Relaxed structures: C2/c CaAl4O7(100) on P6322 BaAl2O4(10-10)

1 cell of CaAl4O7(100) on 1 of BaAl2O4(10-10), with [001] along [1-210]; the film is strained by +0.1% and −4.7% in the plane and +1.7% along its normal. The learned potential PET-MAD placed the film on the substrate, for up to three pairs of terminations. DFT then relaxed up to 6 Å on each side of the interface, with the rest of the substrate held and the rest of the film rigid, and the same atoms of each slab alone.

The interface (44 Al, 10 Ba, 6 Ca and 82 O atoms), relaxed in r2SCAN+rVV10:
142
Lattice="5.1834 0 0 0 8.8667 0 0 0 53.76" pbc="T T F"
O 4.153 0.147 6.968
O 1.029 4.288 6.962
Ba 2.593 2.218 7.078
Ba 2.594 6.656 7.2
O 0 6.649 8.227
Al 0.137 4.872 8.317
Al 5.048 8.427 8.32
O 1.555 0.036 8.519
O 3.63 4.395 8.515
O 1.014 4.578 9.835
O 4.169 8.718 9.836
Al 2.537 0.462 9.915
O 2.595 2.217 9.887
Al 2.648 3.971 9.913
O 1.783 0.033 11.43
Ba 0 2.219 11.415
O 3.397 4.4 11.429
Ba 0 6.651 11.367
Al 2.592 4.911 12.898
O 2.592 6.65 12.898
Al 2.592 8.389 12.898
O 4.272 0 12.98
O 0.911 4.433 12.98
O 1.68 0 14.312
O 3.503 4.433 14.312
Al 0 0.477 14.395
O 0 2.217 14.395
Al 0 3.956 14.395
O 4.415 0 15.891
Ba 2.592 2.217 15.891
O 0.769 4.433 15.891
Ba 2.592 6.65 15.891
Al 0 4.911 17.387
O 0 6.65 17.387
Al 0 8.389 17.387
O 1.68 0 17.469
O 3.503 4.433 17.469
O 4.272 0 18.801
O 0.911 4.433 18.801
Al 2.592 0.477 18.883
O 2.592 2.217 18.883
Al 2.592 3.956 18.883
O 1.823 0 20.38
Ba 0 2.217 20.38
O 3.361 4.433 20.38
Ba 0 6.65 20.38
Al 2.592 4.911 21.876
O 2.592 6.65 21.876
Al 2.592 8.389 21.876
O 4.272 0 21.958
O 0.911 4.433 21.958
O 1.682 0.044 23.259
O 3.503 4.457 23.286
Al 5.176 0.459 23.416
O 5.122 2.216 23.407
Al 5.173 3.968 23.37
Ba 2.548 2.31 24.709
O 0.746 4.522 24.829
Ba 2.728 6.669 24.84
O 4.522 8.75 24.965
O 1.838 0.212 26.158
Al 0.229 4.978 26.442
Al 0.266 8.386 26.431
O 0.661 6.694 26.533
O 3.711 4.939 26.788
O 3.254 2.266 27.256
Al 2.911 0.618 27.449
O 1.222 4.302 27.665
Al 2.874 3.827 27.861
O 4.448 8.649 27.928
Ca 1.351 6.47 28.807
O 2.106 8.704 28.782
O 2.947 3.984 29.686
Al 3.797 8.314 29.742
O 0.663 2.16 30.01
O 3.31 6.661 29.963
Al 1.356 0.645 30.154
O 0.429 5.085 30.186
Al 1.345 3.646 30.458
Al 3.951 5.171 30.552
O 0.222 8.233 30.677
O 2.973 0.586 30.902
O 1.555 3.766 32.251
O 4.072 4.825 32.292
Al 0.292 7.934 32.494
Al 2.938 0.676 32.647
O 1.296 0.368 33.102
O 0.989 6.482 33.12
Al 3.045 3.758 33.229
Al 0.469 4.84 33.168
O 3.932 8.235 33.22
O 3.544 2.131 33.317
Ca 0.001 1.523 34.678
O 0.006 4.03 34.678
O 2.598 4.602 34.678
Ca 2.594 7.11 34.677
O 3.848 0.365 36.132
Al 2.091 3.774 36.147
Al 4.683 4.859 36.147
O 1.258 8.264 36.134
O 1.588 2.138 36.192
O 4.177 6.493 36.197
Al 2.273 0.665 36.774
Al 4.865 7.967 36.775
O 3.634 3.768 37.066
O 1.041 4.863 37.067
O 2.392 0.43 38.537
O 4.983 8.203 38.538
Al 3.752 3.532 38.829
Al 1.161 5.099 38.831
O 4.44 2.06 39.41
O 1.847 6.573 39.41
Al 3.933 0.426 39.457
O 2.177 3.833 39.471
O 4.769 4.797 39.473
Al 1.342 8.207 39.456
O 0.846 0.168 40.928
Ca 0.842 2.676 40.927
Ca 3.432 5.956 40.928
O 3.437 8.463 40.928
O 2.59 2.087 42.11
Al 3.012 0.467 42.378
O 4.746 3.897 42.392
O 2.097 4.822 42.449
Al 0.358 8.262 42.438
O 5.053 6.611 42.552
Al 3.149 3.5 42.876
Al 0.534 5.127 43.145
O 1.897 8.397 43.322
O 4.48 0.451 43.409
O 3.094 3.398 44.607
O 0.515 4.71 45.024
O 2.683 6.284 45.046
Al 2.105 7.914 44.999
Al 4.695 0.532 45.249
Al 2.26 4.681 45.49
Al 4.498 3.497 45.713
O 0.537 8.031 45.657
O 0.096 2.021 45.853
O 3.26 8.735 45.966
Ca 4.295 6.665 46.522
O 3.481 4.485 46.803

The strained slab of C2/c CaAl4O7(100) alone (24 Al, 6 Ca and 42 O atoms), relaxed in r2SCAN+rVV10:
72
Lattice="5.1834 0 0 0 8.8667 0 0 0 32" pbc="T T F"
O 2.52 8.57 7.005
Ca 1.736 6.386 7.268
O 2.757 4.333 7.841
O 0.735 2.185 7.942
Al 1.509 0.705 8.087
O 0.294 5.04 8.134
Al 3.741 8.382 8.318
Al 1.319 3.672 8.552
Al 3.916 5.152 8.803
O 3.331 6.778 8.757
O 0.303 8.364 8.785
O 2.912 0.805 9.194
O 1.539 3.754 10.389
O 4.129 4.67 10.479
Al 0.3 7.938 10.659
Al 2.868 0.705 10.928
O 0.965 6.457 11.254
O 3.917 8.245 11.343
O 1.271 0.305 11.405
Al 3.009 3.738 11.424
Al 0.478 4.805 11.368
O 3.44 2.117 11.68
Ca 5.18 1.524 12.877
O 0.002 4.032 12.878
O 2.593 4.604 12.878
Ca 2.589 7.111 12.876
O 3.844 0.367 14.331
Al 2.086 3.776 14.346
Al 4.679 4.861 14.346
O 1.253 8.266 14.333
O 1.583 2.14 14.391
O 4.172 6.495 14.396
Al 2.268 0.667 14.974
Al 4.861 7.968 14.974
O 3.629 3.77 15.266
O 1.037 4.865 15.267
O 2.388 0.431 16.737
O 4.979 8.205 16.738
Al 3.748 3.534 17.028
Al 1.156 5.101 17.03
O 4.436 2.062 17.609
O 1.843 6.574 17.609
Al 3.929 0.428 17.657
O 2.173 3.835 17.67
O 4.765 4.799 17.673
Al 1.337 8.209 17.655
O 0.841 0.17 19.128
Ca 0.837 2.678 19.126
Ca 3.428 5.958 19.127
O 3.433 8.465 19.128
O 2.585 2.088 20.31
Al 3.007 0.469 20.577
O 4.741 3.899 20.592
O 2.092 4.824 20.649
Al 0.354 8.264 20.638
O 5.048 6.613 20.752
Al 3.144 3.502 21.075
Al 0.529 5.129 21.344
O 1.892 8.399 21.521
O 4.476 0.453 21.608
O 3.089 3.4 22.806
O 0.511 4.712 23.223
O 2.679 6.286 23.245
Al 2.1 7.915 23.199
Al 4.691 0.534 23.448
Al 2.255 4.683 23.69
Al 4.493 3.499 23.913
O 0.533 8.032 23.856
O 0.091 2.023 24.052
O 3.255 8.736 24.165
Ca 4.291 6.667 24.721
O 3.477 4.486 25.003

The interface (44 Al, 10 Ba, 6 Ca and 82 O atoms), relaxed in r2SCAN+rVV10:
142
Lattice="5.1834 0 0 0 8.8667 0 0 0 53.76" pbc="T T F"
O 0.01 6.65 6.697
O 1.659 0.217 6.846
O 3.529 4.227 6.848
Al 4.998 5.011 7.009
Al 0.196 8.29 7.012
O 4.262 0.03 8.141
O 0.925 4.395 8.139
Al 2.592 0.54 8.267
Al 2.598 3.892 8.268
O 2.599 2.216 8.743
O 3.361 4.617 9.701
O 1.825 8.683 9.699
Ba 0.003 2.218 9.76
Ba 5.183 6.651 9.973
Al 2.599 4.919 11.247
Al 2.585 8.382 11.248
O 4.266 0 11.332
O 0.919 4.433 11.332
O 2.593 6.651 11.4
O 1.68 0 12.662
Al 0 0.477 12.744
O 0 2.217 12.744
Al 0 3.956 12.744
O 3.503 4.433 12.662
O 4.415 0 14.24
Ba 2.592 2.217 14.24
O 0.769 4.433 14.24
Ba 2.592 6.65 14.24
Al 0 4.911 15.736
O 0 6.65 15.736
Al 0 8.389 15.736
O 1.68 0 15.819
O 3.503 4.433 15.819
O 4.272 0 17.15
Al 2.592 0.477 17.233
O 2.592 2.217 17.233
Al 2.592 3.956 17.233
O 0.911 4.433 17.15
O 1.823 0 18.729
Ba 0 2.217 18.729
O 3.361 4.433 18.729
Ba 0 6.65 18.729
Al 2.592 4.911 20.225
O 2.592 6.65 20.225
Al 2.592 8.389 20.225
O 4.272 0 20.308
O 0.911 4.433 20.308
O 1.68 0 21.639
O 3.503 4.433 21.639
Al 0 0.477 21.722
O 0 2.217 21.722
Al 0 3.956 21.722
O 4.441 0.014 23.238
O 0.792 4.457 23.188
Ba 2.606 6.624 23.223
Ba 2.58 2.218 23.262
O 3.494 4.329 24.729
Al 5.166 4.855 24.68
O 0.062 6.649 24.684
Al 0.012 8.446 24.747
O 1.657 0.132 25.054
O 0.875 4.262 26.064
O 4.275 0.008 26.163
Al 2.634 4.064 26.269
Al 2.644 0.554 26.484
O 2.762 2.33 26.681
Ba 0.324 6.692 27.306
O 3.153 5.31 27.371
Ba 0.194 2.19 28.018
O 1.889 8.816 27.994
O 4.12 8.056 29.029
Ca 2.927 5.918 29.421
Al 2.681 0.117 29.68
O 1.98 1.665 30.026
O 4.168 3.576 30.019
O 1.609 4.375 30.184
Al 5.039 7.873 30.517
Al 2.661 3.068 30.712
O 4.675 6.197 30.761
O 1.647 7.813 30.792
Al 0.069 4.591 30.891
O 4.087 0.339 31.16
O 2.87 3.27 32.512
O 0.288 4.223 32.583
Al 1.667 7.505 32.672
Al 4.15 0.276 32.889
O 0.035 7.782 33.229
O 2.315 6.019 33.303
Al 1.828 4.372 33.446
Al 4.363 3.274 33.515
O 2.599 8.714 33.509
O 4.785 1.642 33.703
Ca 1.323 1.092 34.94
O 1.328 3.599 34.941
O 3.92 4.171 34.941
Ca 3.916 6.679 34.939
Al 3.413 3.343 36.41
Al 0.822 4.428 36.409
O 2.58 7.833 36.397
O 5.17 8.801 36.394
O 2.91 1.707 36.454
O 0.316 6.062 36.459
Al 3.595 0.234 37.037
Al 1.005 7.536 37.038
O 4.956 3.337 37.329
O 2.364 4.432 37.33
O 1.122 7.772 38.801
O 3.715 8.865 38.8
Al 5.075 3.101 39.091
Al 2.483 4.668 39.093
O 0.579 1.629 39.672
O 3.499 3.402 39.733
O 0.908 4.366 39.736
O 3.17 6.142 39.672
Al 2.664 7.776 39.718
Al 0.072 8.862 39.72
Ca 2.164 2.245 41.189
Ca 4.755 5.525 41.19
O 4.76 8.032 41.191
O 2.168 8.604 41.191
O 3.912 1.656 42.373
Al 4.334 0.036 42.64
O 0.885 3.466 42.655
O 3.419 4.391 42.712
Al 1.68 7.831 42.701
O 1.192 6.18 42.815
Al 4.471 3.069 43.138
Al 1.856 4.696 43.407
O 3.219 7.966 43.584
O 0.619 0.02 43.671
O 4.416 2.967 44.869
O 1.838 4.279 45.286
O 4.006 5.853 45.308
Al 3.427 7.483 45.262
Al 0.834 0.101 45.512
Al 3.582 4.25 45.753
O 1.86 7.6 45.919
Al 0.637 3.066 45.976
O 1.418 1.59 46.115
O 4.582 8.304 46.228
Ca 0.434 6.234 46.784
O 4.804 4.054 47.066
